Relaxed point defects in La2Ti2O7 (Cmc21)

Each is one defect in a periodic cell, named by the atoms that it adds and removes. Nearby atoms may have rearranged, and its site needn't be the most stable one. Unless it was free, the lattice is the bulk crystal's, which may come from another functional.

Cr in place of one Ti atom (CrLa16O56Ti15, charge +2), loosely relaxed in r2SCAN:
88
Lattice="7.8167 0 5.581 -7.8167 0 5.581 1.9542 -12.7968 0" pbc="T T T"
O 0.173 -7.26 1.013
O 1.789 -5.026 1.062
O 0.247 -12.599 1.306
O 3.671 -12.624 1.328
O 0.381 -9.89 1.616
O 3.546 -9.876 1.628
O 1.855 -2.456 1.728
O -1.777 -2.414 1.664
La -1.932 -7.479 2.291
O 3.697 -3.99 2.434
La 1.961 -8.02 2.547
Cr 1.947 -4.236 2.478
Ti -2.034 -4.118 2.507
Ti 0.012 -11.291 2.738
Ti 3.895 -11.277 2.752
La 3.874 -1.458 2.798
La 0.028 -1.268 2.785
O 0.228 -3.916 2.925
O 1.959 -11.6 3.159
O 2.033 -5.544 3.622
O -1.969 -5.494 3.767
O 5.742 -5.505 3.77
O -3.772 -7.57 3.871
O 3.987 -7.613 3.853
O -0.08 -7.534 3.918
O -5.648 -0.27 4.097
O -2.171 -0.21 4.095
O 2.176 -0.241 4.106
O 5.649 -0.235 4.085
O -2.245 -2.908 4.353
O 5.469 -2.931 4.369
O -3.768 -10.417 4.477
O -0.135 -10.388 4.452
O 4.04 -10.401 4.467
O 7.682 -10.421 4.47
O -5.471 -2.999 4.454
O 2.322 -2.955 4.498
La 7.766 -5.372 5.032
La 0.014 -5.296 5.088
La -3.889 -5.121 5.149
O 1.957 -8.835 5.183
Ti -3.92 -8.606 5.331
La 3.898 -4.997 5.258
Ti 7.799 -8.667 5.363
Ti -0.035 -8.641 5.386
Ti 3.916 -8.588 5.357
O 0.001 -1.403 5.365
Ti -5.838 -1.566 5.512
Ti -1.969 -1.52 5.509
Ti 5.861 -1.529 5.494
La -1.954 -11.523 5.563
La 5.853 -11.528 5.561
La -5.853 -11.345 5.58
La 1.958 -11.311 5.583
Ti 1.978 -1.544 5.551
O -1.969 -8.858 5.785
O 5.869 -8.868 5.792
O -3.906 -1.205 5.927
O 3.927 -1.201 5.955
O -4.083 -7.169 6.558
O 0.085 -7.234 6.602
O 3.823 -7.156 6.568
O 1.846 -5.094 6.592
O -1.889 -5.189 6.667
O 5.97 -5.231 6.654
O 0.242 -12.574 6.884
O 3.68 -12.545 6.89
O 0.345 -9.869 7.195
O 3.56 -9.822 7.228
O -1.896 -2.395 7.262
O 1.852 -2.367 7.325
La -2.004 -7.467 7.864
O 3.921 -3.992 7.97
O -1.957 -11.448 8.114
O 5.866 -11.443 8.112
La 1.96 -7.821 8.091
Ti 1.936 -4.175 8.111
Ti -1.84 -4.102 8.142
Ti 0.008 -11.264 8.313
Ti 3.89 -11.233 8.316
La -0.002 -1.208 8.313
La 3.917 -1.425 8.372
O -0.014 -3.917 8.525
O 1.958 -11.583 8.732
O 2.001 -5.63 9.32
O -0.147 -7.563 9.487
O 1.959 -8.862 10.708
O 0.007 -1.428 10.883

Cr in place of one Ti atom (CrLa16O56Ti15, atomic moments summing to 1.8 μB), loosely relaxed in r2SCAN:
88
Lattice="7.8167 0 5.581 -7.8167 0 5.581 1.9542 -12.7968 0" pbc="T T T"
O 0.017 -1.192 0.383
O -0.094 -7.177 0.961
O 2.071 -5.238 1.093
O -0.363 -9.856 1.65
O 2.089 -2.382 1.687
La 1.945 -7.477 2.277
O 1.97 -11.424 2.546
La -1.92 -7.822 2.521
Ti -1.94 -4.176 2.536
Ti 1.996 -4.143 2.542
O 0.019 -3.949 2.452
Ti -0.009 -11.267 2.742
Ti 3.942 -11.261 2.732
La 0.007 -1.474 2.815
La 3.914 -1.277 2.806
O 3.915 -3.904 2.99
O -1.95 -11.621 3.154
O 5.873 -11.611 3.168
O -1.86 -5.635 3.731
O 5.958 -5.63 3.728
O 0.146 -7.694 3.824
O 1.866 -5.509 3.796
O -4.031 -7.564 3.901
O 3.793 -7.558 3.903
O -1.731 -0.247 4.07
O 1.747 -0.238 4.165
O -1.614 -2.961 4.447
O 6.245 -2.957 4.432
O -4.035 -10.418 4.46
O 0.131 -10.442 4.493
O 3.783 -10.417 4.465
O 1.617 -2.866 4.475
La -3.882 -5.32 5.049
O -1.946 -8.845 5.143
La 3.935 -5.302 5.065
O 5.875 -8.845 5.151
La 7.803 -5.038 5.234
Ti 0.015 -8.621 5.34
Ti 7.832 -8.621 5.342
La -0.018 -4.979 5.277
O -3.912 -1.367 5.315
O 3.938 -1.406 5.323
Ti -3.926 -8.661 5.358
Ti 3.894 -8.659 5.36
Ti -5.883 -1.521 5.524
Ti -1.938 -1.542 5.53
Cr 1.918 -1.498 5.538
Ti 5.87 -1.549 5.527
La -5.872 -11.545 5.553
La 1.955 -11.547 5.557
La -1.94 -11.335 5.576
La 5.873 -11.337 5.584
O -5.853 -8.9 5.804
O 1.963 -8.896 5.796
O -0.005 -1.211 5.933
O -0.097 -7.169 6.531
O -3.789 -7.27 6.583
O 4.029 -7.267 6.587
O -2.08 -5.09 6.595
O 5.767 -5.084 6.589
O 2.076 -5.226 6.669
O -3.671 -12.575 6.901
O 4.136 -12.601 6.865
O 7.602 -12.553 6.868
O -0.21 -12.549 6.867
O -3.52 -9.878 7.205
O 4.291 -9.897 7.195
O -0.371 -9.845 7.235
O 2.091 -2.364 7.205
O -2.088 -2.355 7.285
O 5.77 -2.358 7.293
La 1.94 -7.462 7.844
O 0.002 -3.957 7.953
O 1.962 -11.414 8.107
La -1.92 -7.803 8.1
Ti -1.955 -4.169 8.114
Ti 1.996 -4.118 8.121
Ti -0.016 -11.259 8.32
Ti 3.928 -11.286 8.318
La 3.923 -1.275 8.324
La 0 -1.473 8.356
O 3.917 -3.897 8.55
O 1.872 -5.514 9.346
O 0.147 -7.655 9.426
O -1.705 -0.247 9.662
O 1.721 -0.214 9.673
O 1.608 -2.903 9.965
O 0.137 -10.431 10.066

Cr in place of one Ti atom (CrLa16O56Ti15, charge -2, atomic moments summing to 1.8 μB), loosely relaxed in r2SCAN:
88
Lattice="7.8167 0 5.581 -7.8167 0 5.581 1.9542 -12.7968 0" pbc="T T T"
O 0.028 -1.196 0.362
O -0.107 -7.159 0.962
O 2.085 -5.213 1.172
O -0.386 -9.848 1.636
O 2.129 -2.403 1.617
La 1.955 -7.416 2.281
O -0.011 -3.959 2.34
O 1.976 -11.415 2.49
La -1.922 -7.816 2.55
Ti -1.948 -4.18 2.582
Ti -0.021 -11.277 2.735
Ti 3.917 -11.31 2.73
Ti 1.977 -4.08 2.704
La 0.022 -1.485 2.819
La 3.891 -1.273 2.813
O 3.93 -3.917 3.043
O -1.93 -11.618 3.113
O 5.871 -11.622 3.152
O 0.154 -7.733 3.803
O -1.832 -5.627 3.784
O 5.993 -5.628 3.776
O -4.026 -7.56 3.925
O 3.793 -7.554 3.927
O 1.834 -5.532 3.857
O -1.718 -0.24 4.04
O 1.737 -0.207 3.998
O 1.581 -2.894 4.302
O 3.773 -10.403 4.442
O -1.59 -2.955 4.425
O 6.27 -2.951 4.423
O -4.044 -10.396 4.469
O 0.152 -10.433 4.492
O -1.933 -8.827 5.129
O 5.871 -8.847 5.124
La -3.913 -5.345 5.117
La 3.935 -5.347 5.1
O -3.908 -1.364 5.247
Ti 0.008 -8.624 5.343
O 3.952 -1.387 5.3
Ti -3.926 -8.69 5.386
Ti 3.89 -8.674 5.391
Ti 7.833 -8.633 5.353
La -0.002 -4.915 5.376
La 7.825 -4.941 5.396
La -5.87 -11.548 5.547
Ti -5.869 -1.509 5.516
Ti -1.941 -1.523 5.525
Ti 5.867 -1.524 5.522
La 1.968 -11.55 5.555
La -1.939 -11.326 5.561
La 5.873 -11.323 5.57
Cr 1.943 -1.408 5.561
O -5.868 -8.89 5.82
O 1.972 -8.894 5.816
O -0.02 -1.212 5.901
O -0.085 -7.155 6.542
O -3.778 -7.277 6.625
O 4.04 -7.279 6.618
O -2.092 -5.095 6.631
O 5.722 -5.104 6.637
O 2.098 -5.239 6.722
O -3.649 -12.578 6.824
O -0.236 -12.562 6.825
O 4.135 -12.621 6.799
O 7.616 -12.558 6.813
O -3.502 -9.899 7.185
O 4.304 -9.895 7.161
O -0.381 -9.842 7.216
O 2.098 -2.418 7.24
O -2.104 -2.365 7.262
O 5.746 -2.373 7.268
La 1.949 -7.448 7.878
O -0.004 -3.956 7.895
O 1.932 -11.412 8.087
La -1.921 -7.824 8.125
Ti -1.948 -4.178 8.16
Ti 1.997 -4.112 8.176
Ti -0.002 -11.271 8.302
Ti 3.924 -11.3 8.314
La 0.004 -1.49 8.336
La 3.914 -1.277 8.296
O 3.916 -3.911 8.609
O 0.156 -7.736 9.393
O 1.826 -5.511 9.418
O -1.692 -0.255 9.625
O 1.714 -0.211 9.615
O 1.574 -2.898 9.957
O 0.131 -10.442 10.073

Cr in place of one Ti atom (CrLa16O56Ti15, charge -1, atomic moments summing to 2.7 μB), loosely relaxed in r2SCAN:
88
Lattice="7.8167 0 5.581 -7.8167 0 5.581 1.9542 -12.7968 0" pbc="T T T"
O 0.019 -1.197 0.374
O -0.09 -7.17 0.954
O 2.085 -5.219 1.17
O -0.384 -9.854 1.633
O 2.124 -2.403 1.625
La 1.955 -7.426 2.283
O -0.01 -3.964 2.355
O 1.959 -11.396 2.505
La -1.922 -7.799 2.544
Ti -1.942 -4.187 2.573
Ti -0.012 -11.267 2.728
Ti 3.923 -11.306 2.729
Ti 1.982 -4.092 2.693
La 0.025 -1.494 2.831
La 3.884 -1.287 2.826
O 3.928 -3.914 3.038
O -1.956 -11.617 3.129
O 5.885 -11.608 3.139
O 0.15 -7.731 3.796
O -1.837 -5.629 3.784
O 5.988 -5.631 3.774
O -4.026 -7.557 3.918
O 3.801 -7.554 3.914
O 1.838 -5.537 3.853
O 1.74 -0.196 4.013
O -1.72 -0.239 4.053
O 1.586 -2.891 4.313
O -4.038 -10.409 4.432
O 3.786 -10.402 4.442
O -1.597 -2.956 4.437
O 6.256 -2.953 4.431
O 0.132 -10.442 4.479
O -1.941 -8.846 5.126
O 5.877 -8.847 5.131
La -3.908 -5.32 5.109
La 3.935 -5.331 5.098
Ti 0.008 -8.615 5.334
Ti 7.825 -8.624 5.34
O -3.906 -1.354 5.272
O 3.952 -1.367 5.313
Ti -3.929 -8.668 5.376
Ti 3.886 -8.668 5.369
La 7.826 -4.951 5.375
La 0.001 -4.898 5.361
La -5.862 -11.554 5.547
La 1.961 -11.55 5.532
Ti -5.875 -1.515 5.522
Ti -1.94 -1.53 5.529
Ti 5.87 -1.537 5.527
La -1.941 -11.332 5.569
La 5.876 -11.331 5.57
Cr 1.944 -1.413 5.565
O -5.851 -8.901 5.797
O 1.963 -8.896 5.789
O -0.016 -1.202 5.907
O -0.09 -7.163 6.529
O -3.779 -7.284 6.603
O 4.032 -7.29 6.608
O -2.088 -5.111 6.633
O 5.731 -5.131 6.642
O 2.093 -5.24 6.715
O -3.668 -12.574 6.84
O 4.138 -12.605 6.835
O -0.215 -12.55 6.845
O 7.606 -12.546 6.848
O -3.508 -9.905 7.178
O 4.294 -9.914 7.171
O -0.372 -9.846 7.218
O 2.096 -2.413 7.245
O -2.105 -2.365 7.27
O 5.746 -2.378 7.273
La 1.949 -7.447 7.87
O -0.007 -3.955 7.908
O 1.961 -11.412 8.073
La -1.918 -7.809 8.121
Ti -1.943 -4.184 8.152
Ti 1.999 -4.114 8.167
Ti -0.014 -11.265 8.306
Ti 3.92 -11.295 8.307
La 0.005 -1.481 8.337
La 3.914 -1.284 8.314
O 3.916 -3.911 8.602
O 0.152 -7.726 9.389
O 1.833 -5.513 9.412
O -1.688 -0.248 9.644
O 1.706 -0.212 9.634
O 1.581 -2.903 9.966
O 0.139 -10.442 10.059

Cr in place of one Ti atom (CrLa16O56Ti15, charge +1, atomic moments summing to 0.9 μB), loosely relaxed in r2SCAN:
88
Lattice="7.8167 0 5.581 -7.8167 0 5.581 1.9542 -12.7968 0" pbc="T T T"
O 0.164 -7.244 0.998
O 1.821 -5.013 1.058
O 0.241 -12.579 1.3
O 3.676 -12.603 1.321
O 0.386 -9.878 1.629
O 3.545 -9.867 1.64
O -1.814 -2.391 1.679
O 1.855 -2.437 1.727
La -1.939 -7.482 2.275
Cr 1.929 -4.195 2.454
Ti -1.971 -4.133 2.509
O 3.808 -3.995 2.484
La 1.965 -7.921 2.555
Ti 0.015 -11.284 2.737
Ti 3.893 -11.273 2.752
La 3.879 -1.487 2.807
La 0.022 -1.284 2.79
O 0.117 -3.924 2.929
O 1.959 -11.607 3.163
O 2.021 -5.559 3.654
O 4.017 -7.624 3.845
O -1.988 -5.52 3.763
O 5.779 -5.536 3.767
O -3.773 -7.6 3.853
O -0.101 -7.558 3.903
O -5.639 -0.262 4.098
O -2.18 -0.219 4.091
O 2.183 -0.237 4.105
O 5.641 -0.235 4.086
O -2.252 -2.917 4.395
O 5.491 -2.931 4.407
O -3.77 -10.421 4.484
O -0.131 -10.407 4.465
O 4.043 -10.412 4.476
O 7.687 -10.421 4.476
O -5.5 -2.987 4.468
O 2.288 -2.941 4.474
La 7.768 -5.34 5.012
La 0.03 -5.284 5.055
La -3.883 -5.087 5.122
O 1.961 -8.833 5.164
La 3.874 -5.018 5.171
Ti -3.923 -8.604 5.331
Ti 3.916 -8.599 5.347
Ti 7.803 -8.659 5.364
Ti -0.033 -8.646 5.371
O 0.002 -1.377 5.359
Ti -5.84 -1.55 5.524
Ti -1.969 -1.516 5.522
Ti 5.855 -1.524 5.512
La -1.956 -11.527 5.564
La 5.858 -11.53 5.564
La -5.853 -11.335 5.586
La 1.961 -11.312 5.588
Ti 1.973 -1.535 5.552
O -1.964 -8.871 5.784
O 5.873 -8.877 5.788
O -3.905 -1.2 5.939
O 3.917 -1.195 5.955
O -4.064 -7.164 6.545
O 0.095 -7.251 6.594
O 3.82 -7.171 6.553
O 1.86 -5.104 6.588
O -1.894 -5.213 6.656
O 5.962 -5.233 6.65
O 0.239 -12.567 6.884
O 3.682 -12.546 6.89
O 0.365 -9.872 7.205
O 3.551 -9.833 7.228
O -1.87 -2.388 7.267
O 1.851 -2.37 7.317
La -1.986 -7.479 7.85
O 3.925 -3.983 8.039
O -1.953 -11.424 8.113
O 5.865 -11.425 8.114
La 1.965 -7.819 8.085
Ti 1.928 -4.183 8.101
Ti -1.931 -4.13 8.118
Ti 0.011 -11.269 8.317
Ti 3.89 -11.241 8.321
La -0.003 -1.243 8.333
La 3.913 -1.458 8.38
O -0.022 -3.919 8.514
O 1.96 -11.599 8.741
O 1.999 -5.638 9.321
O -0.139 -7.573 9.479
O 1.961 -8.857 10.708
O 0.006 -1.407 10.903

Zr in place of one La atom (La15O56Ti16Zr, charge +1), loosely relaxed in r2SCAN:
88
Lattice="7.8167 0 5.581 -7.8167 0 5.581 1.9542 -12.7968 0" pbc="T T T"
O 0.094 -7.281 0.985
O 0.462 -12.423 1.144
O 3.436 -12.403 1.144
O 1.813 -5.134 1.058
O 0.51 -9.874 1.604
O 3.401 -9.842 1.624
O -1.851 -2.32 1.69
O 1.843 -2.314 1.703
La -1.972 -7.425 2.275
O 3.897 -3.959 2.358
La 1.97 -7.716 2.453
Ti 1.951 -4.159 2.548
Ti -1.917 -4.113 2.572
Ti 0.064 -11.259 2.708
Ti 3.829 -11.24 2.719
La 0.002 -1.224 2.726
La 3.915 -1.5 2.805
O -0.005 -3.866 2.993
O 1.95 -11.593 3.223
O -3.777 -7.763 3.789
O 4.023 -7.689 3.797
O 2.042 -5.596 3.76
O -2.069 -5.505 3.797
O 5.757 -5.527 3.808
O -0.114 -7.547 3.889
O -5.586 -0.283 4.065
O 5.574 -0.262 4.065
O -2.173 -0.222 4.055
O 2.161 -0.242 4.055
O -5.465 -2.958 4.446
O 2.329 -2.951 4.444
O -2.348 -2.914 4.424
O 5.458 -2.918 4.419
O -0.122 -10.397 4.45
O 4.015 -10.416 4.474
O -3.888 -10.508 4.634
O 7.784 -10.5 4.619
La 0.003 -5.293 5.08
La 7.836 -5.309 5.062
O -5.862 -8.959 5.164
O 1.953 -8.819 5.239
Ti -3.852 -8.626 5.333
Ti -0.01 -8.642 5.328
Ti 3.905 -8.606 5.305
La 3.896 -4.955 5.317
La -3.928 -4.943 5.325
O -0.005 -1.387 5.313
Ti 7.744 -8.665 5.353
La -1.951 -11.544 5.543
La 5.836 -11.549 5.546
Ti 1.957 -1.551 5.523
Ti -5.878 -1.536 5.508
Ti -1.966 -1.526 5.514
Ti 5.876 -1.512 5.502
La 1.952 -11.308 5.607
Zr -5.852 -11.028 5.603
O -1.967 -8.925 5.78
O 5.863 -8.924 5.772
O -3.902 -1.132 5.978
O 3.89 -1.138 5.977
O -4 -7.167 6.503
O 3.847 -7.167 6.519
O 0.072 -7.277 6.577
O 1.826 -5.165 6.624
O -1.84 -5.23 6.697
O 6.002 -5.202 6.691
O 0.316 -12.556 6.961
O 3.584 -12.547 6.964
O -1.822 -2.388 7.244
O 0.401 -9.903 7.302
O 3.495 -9.89 7.308
O 1.817 -2.388 7.258
La -1.957 -7.445 7.857
O 3.903 -3.962 7.925
La 1.975 -7.801 8.024
O -1.983 -11.4 8.108
O 5.881 -11.404 8.106
Ti 1.964 -4.205 8.119
Ti -1.923 -4.137 8.161
Ti 0.008 -11.309 8.376
Ti 3.877 -11.296 8.383
La 3.885 -1.505 8.382
La 0.006 -1.277 8.365
O 0 -3.91 8.571
O 1.951 -11.625 9.08
O 2.066 -5.635 9.34
O -0.108 -7.599 9.465
O -0.003 -1.551 10.85

Zr in place of one La atom (La15O56Ti16Zr, charge -1), loosely relaxed in r2SCAN:
88
Lattice="7.8167 0 5.581 -7.8167 0 5.581 1.9542 -12.7968 0" pbc="T T T"
O 0.165 -7.21 1
O 1.785 -4.948 0.961
O 0.471 -12.335 1.07
O -1.816 -2.292 1.656
O 1.825 -2.243 1.68
O 0.103 -9.654 1.842
O 3.821 -9.603 1.884
La -1.939 -7.507 2.328
O 3.896 -3.965 2.349
La 1.972 -7.833 2.536
Ti -1.92 -4.113 2.52
Ti 1.904 -4.121 2.531
Ti 0.032 -11.202 2.749
La 0.004 -1.133 2.689
Ti 3.88 -11.177 2.752
La 3.914 -1.512 2.77
O -0.011 -3.836 3.003
O 1.958 -11.443 3.16
O 1.999 -5.605 3.68
O -2.059 -5.524 3.746
O 5.791 -5.563 3.751
O -3.857 -7.795 3.854
O 4.002 -7.575 3.929
O -0.111 -7.541 3.954
O 5.611 -0.268 4.005
O -2.142 -0.221 3.991
O 2.143 -0.221 4.004
O 2.359 -2.952 4.399
O -5.471 -2.944 4.386
O -2.383 -2.921 4.394
O 5.495 -2.945 4.392
O -0.141 -10.407 4.533
O 4.048 -10.393 4.544
O -3.904 -10.507 4.594
O 7.811 -10.498 4.587
La -0.006 -5.325 5.059
La 3.903 -5.088 5.229
O 1.953 -8.756 5.303
La -3.948 -4.98 5.287
O 0 -1.416 5.261
Ti -3.879 -8.656 5.418
Ti -0.036 -8.669 5.405
Ti 3.939 -8.625 5.383
La -1.996 -11.536 5.545
La 5.889 -11.534 5.538
Ti 7.785 -8.701 5.457
Ti -5.858 -1.532 5.458
Ti -1.956 -1.51 5.467
Ti 1.958 -1.532 5.466
Ti 5.871 -1.52 5.458
La 1.963 -11.26 5.585
O -5.852 -9.188 5.57
O -1.986 -8.888 5.771
O 5.888 -8.872 5.774
O -3.927 -1.123 5.939
O 3.931 -1.125 5.918
O -4.065 -7.121 6.523
O 0.011 -7.249 6.644
O 3.897 -7.15 6.61
O -1.867 -5.243 6.647
O 1.845 -5.205 6.581
O -4.385 -12.292 6.652
O 6.02 -5.202 6.652
O 0.314 -12.574 6.865
O 3.6 -12.566 6.873
O -1.833 -2.402 7.213
O 1.842 -2.402 7.212
O 0.376 -9.877 7.264
O 3.53 -9.857 7.276
La 1.979 -7.732 7.929
La -2.02 -7.536 7.9
O 3.924 -3.96 7.883
O -1.941 -11.475 8.104
O 5.847 -11.476 8.099
Ti 1.962 -4.193 8.059
Ti -1.933 -4.146 8.098
Ti -0.015 -11.328 8.323
Ti 3.925 -11.311 8.323
La 3.893 -1.51 8.337
La 0.013 -1.311 8.273
O 0.014 -3.93 8.502
O 1.96 -11.681 8.962
O 2.075 -5.628 9.286
O -0.029 -7.662 9.52
O 2.222 -0.272 9.595
La 0.034 -5.361 10.589
O 0.01 -1.437 10.789
Zr 1.963 -11.271 10.965

Zr in place of one La atom (La15O56Ti16Zr, atomic moments summing to 0.9 μB), loosely relaxed in r2SCAN:
88
Lattice="7.8167 0 5.581 -7.8167 0 5.581 1.9542 -12.7968 0" pbc="T T T"
O 0.114 -7.278 1.014
O 1.804 -5.096 1.043
O 0.461 -12.462 1.075
O 0.521 -9.892 1.579
O 3.395 -9.854 1.61
O -1.851 -2.323 1.681
O 1.847 -2.314 1.695
La -1.975 -7.425 2.292
La 1.974 -7.76 2.494
Ti 1.949 -4.157 2.553
Ti -1.914 -4.105 2.577
Ti 0.068 -11.277 2.728
Ti 3.823 -11.257 2.735
La 0.004 -1.216 2.699
La 3.92 -1.503 2.8
O -0.006 -3.867 2.999
O 1.956 -11.596 3.21
O -3.771 -7.76 3.81
O 4.034 -7.704 3.81
O 2.045 -5.6 3.759
O -2.071 -5.497 3.805
O 5.753 -5.522 3.815
O -0.119 -7.555 3.908
O -5.598 -0.289 4.037
O 5.584 -0.27 4.032
O -2.173 -0.217 4.029
O 2.164 -0.24 4.029
O -5.446 -2.953 4.435
O -2.354 -2.905 4.417
O 2.334 -2.947 4.439
O 5.446 -2.915 4.405
O -0.14 -10.384 4.479
O 4.034 -10.408 4.502
O -3.886 -10.501 4.624
O 7.771 -10.491 4.603
La 0.005 -5.317 5.088
La 7.836 -5.323 5.065
O 1.955 -8.8 5.236
Ti 3.91 -8.62 5.327
La 3.897 -4.963 5.329
La -3.935 -4.939 5.334
O -0.005 -1.387 5.286
Ti -0.011 -8.66 5.356
Ti 7.753 -8.673 5.387
Ti -3.861 -8.628 5.358
Ti -5.884 -1.518 5.501
Ti -1.963 -1.511 5.508
Ti 1.957 -1.538 5.515
Ti 5.885 -1.488 5.497
La -1.974 -11.531 5.556
La 5.855 -11.538 5.567
La 1.956 -11.3 5.606
Zr -5.855 -11.038 5.597
O -1.983 -8.914 5.818
O 5.877 -8.915 5.815
O -3.895 -1.129 5.966
O 3.885 -1.137 5.962
O -4.022 -7.164 6.529
O 3.848 -7.16 6.544
O 0.075 -7.268 6.607
O 1.823 -5.145 6.62
O -4.38 -12.435 6.667
O -1.842 -5.223 6.702
O 6.01 -5.2 6.697
O 0.327 -12.558 6.933
O 3.569 -12.551 6.936
O -1.818 -2.39 7.229
O 1.813 -2.387 7.245
O 0.405 -9.897 7.291
O 3.49 -9.875 7.299
La -1.956 -7.441 7.87
O -3.922 -3.96 7.925
O 3.905 -3.962 7.909
La 1.976 -7.817 8.044
O -1.956 -11.405 8.109
O 5.842 -11.403 8.116
Ti 1.963 -4.197 8.126
Ti -1.922 -4.126 8.172
La 0.006 -1.26 8.35
Ti -0.008 -11.309 8.369
Ti 3.893 -11.293 8.373
La 3.878 -1.507 8.376
O 0 -3.913 8.574
O 1.947 -11.634 9.09
O 2.068 -5.633 9.341
O -0.113 -7.597 9.493
O 1.954 -8.956 10.731
O 0 -1.588 10.828

Zr in place of one La atom (La15O56Ti16Zr, charge +1), relaxed in HSE06:
88
Lattice="7.8167 0 5.581 -7.8167 0 5.581 1.9542 -12.7968 0" pbc="T T T"
O 0.09 -7.283 0.967
O 1.813 -5.102 1.035
O 0.472 -12.409 1.167
O 3.423 -12.382 1.166
O 0.498 -9.865 1.639
O 3.416 -9.83 1.663
O -1.849 -2.311 1.697
O 1.841 -2.307 1.709
La -1.982 -7.405 2.247
La 1.975 -7.713 2.424
O 3.895 -3.963 2.369
Ti 1.944 -4.156 2.523
Ti -1.911 -4.106 2.546
Ti 0.071 -11.249 2.709
Ti 3.822 -11.227 2.72
La 0.002 -1.208 2.725
La 3.917 -1.507 2.804
O -0.007 -3.872 2.987
O 1.951 -11.588 3.248
O 2.038 -5.59 3.731
O -3.774 -7.781 3.783
O 4.025 -7.708 3.787
O -2.061 -5.496 3.769
O 5.762 -5.52 3.78
O -0.114 -7.562 3.881
O -5.579 -0.289 4.089
O 2.172 -0.253 4.08
O 5.566 -0.271 4.09
O -2.18 -0.234 4.08
O -2.351 -2.914 4.441
O 5.451 -2.918 4.436
O -0.121 -10.404 4.471
O 4.015 -10.42 4.493
O -5.452 -2.952 4.467
O 2.338 -2.948 4.464
O 7.784 -10.507 4.639
O -3.89 -10.512 4.653
La 0.013 -5.315 5.046
La 7.841 -5.333 5.028
O -5.862 -8.965 5.201
O 1.952 -8.816 5.262
Ti 7.734 -8.671 5.348
Ti -3.84 -8.628 5.321
Ti -0.01 -8.643 5.311
Ti 3.909 -8.608 5.285
La -3.934 -4.955 5.282
La 3.891 -4.97 5.278
O -0.005 -1.387 5.314
La -1.954 -11.553 5.548
La 5.84 -11.559 5.549
Ti 1.96 -1.56 5.519
Ti -5.873 -1.546 5.502
Ti -1.968 -1.536 5.51
Ti 5.871 -1.524 5.495
La 1.954 -11.304 5.615
Zr -5.854 -11.028 5.589
O -1.967 -8.914 5.779
O 5.863 -8.915 5.774
O -3.899 -1.13 6.001
O 3.889 -1.136 5.999
O -4.001 -7.175 6.487
O 3.842 -7.181 6.507
O 0.071 -7.284 6.561
O 1.827 -5.135 6.601
O -1.838 -5.215 6.681
O 6.001 -5.185 6.677
O 0.329 -12.544 6.99
O 3.571 -12.536 6.996
O 0.406 -9.909 7.328
O 3.486 -9.896 7.336
O -1.825 -2.382 7.252
O 1.817 -2.383 7.268
La -1.961 -7.426 7.83
O 3.902 -3.965 7.938
La 1.977 -7.81 8.002
O -1.981 -11.407 8.116
O 5.881 -11.409 8.114
Ti 1.958 -4.201 8.092
Ti -1.918 -4.133 8.133
Ti 0.012 -11.303 8.381
Ti 3.878 -11.29 8.385
La 3.883 -1.51 8.381
La 0.003 -1.27 8.362
O -0.002 -3.921 8.566
O 1.952 -11.633 9.104
O 2.06 -5.627 9.313
O -0.113 -7.621 9.464
O -0.004 -1.549 10.852

Zr in place of one La atom (La15O56Ti16Zr, atomic moments summing to 0.9 μB), relaxed in HSE06:
88
Lattice="7.8167 0 5.581 -7.8167 0 5.581 1.9542 -12.7968 0" pbc="T T T"
O 0.525 -12.474 1.018
O 0.11 -7.286 1.011
O 1.8 -5.061 1.012
O 3.446 -12.387 1.148
O 0.565 -9.906 1.526
O 3.438 -9.82 1.672
O -1.848 -2.316 1.688
O 1.851 -2.298 1.706
La -1.987 -7.401 2.272
O 3.895 -3.959 2.359
La 1.971 -7.79 2.493
Ti 1.941 -4.154 2.517
Ti -1.902 -4.097 2.546
Ti 0.062 -11.287 2.736
Ti 3.822 -11.225 2.738
La 0.004 -1.175 2.675
La 3.922 -1.501 2.791
O -0.004 -3.87 2.983
O 2.032 -11.596 3.252
O 2.035 -5.598 3.718
O -3.764 -7.762 3.816
O 4.043 -7.703 3.824
O -2.062 -5.483 3.777
O 5.758 -5.515 3.781
O -0.134 -7.578 3.905
O 5.566 -0.284 4.047
O -2.17 -0.221 4.026
O -5.608 -0.309 4.072
O 2.209 -0.256 4.081
O -2.349 -2.896 4.423
O 5.446 -2.906 4.413
O 4.059 -10.412 4.503
O -5.423 -2.958 4.456
O 2.351 -2.941 4.462
O 7.738 -10.486 4.596
O -0.142 -10.393 4.56
O -3.903 -10.51 4.655
La 7.842 -5.352 5.026
La 0.014 -5.339 5.048
O 1.959 -8.813 5.218
Ti -0.027 -8.665 5.342
Ti -3.868 -8.631 5.344
Ti 3.905 -8.609 5.321
La -3.942 -4.973 5.293
La 3.888 -4.968 5.282
O 0.001 -1.383 5.278
Ti 7.745 -8.683 5.403
Ti -5.877 -1.552 5.488
Ti -1.959 -1.521 5.494
Ti 1.964 -1.546 5.508
Ti 5.884 -1.494 5.489
La 5.861 -11.551 5.586
La -1.983 -11.537 5.557
La 1.957 -11.285 5.613
Zr -5.894 -11.044 5.611
O -1.989 -8.895 5.807
O 5.868 -8.905 5.831
O -3.883 -1.119 5.968
O 3.897 -1.123 6.007
O -4.037 -7.18 6.517
O 3.829 -7.18 6.535
O 0.084 -7.287 6.595
O 1.821 -5.101 6.582
O -1.838 -5.226 6.688
O 6.006 -5.188 6.681
O 0.337 -12.539 6.958
O 3.534 -12.535 6.98
O -1.816 -2.386 7.224
O 0.415 -9.898 7.335
O 3.45 -9.887 7.323
O 1.818 -2.371 7.266
La -1.965 -7.438 7.847
O 3.904 -3.961 7.924
O -1.96 -11.416 8.091
O 5.764 -11.392 8.134
La 1.963 -7.861 8.074
Ti 1.956 -4.194 8.085
Ti -1.919 -4.128 8.137
La 0.001 -1.246 8.349
Ti 0.004 -11.306 8.377
Ti 3.879 -11.285 8.387
La 3.876 -1.515 8.384
O -0.003 -3.924 8.557
O 1.917 -11.642 9.122
O 2.057 -5.63 9.301
O -0.133 -7.614 9.508
O 1.953 -8.957 10.726
O 0.015 -1.604 10.822
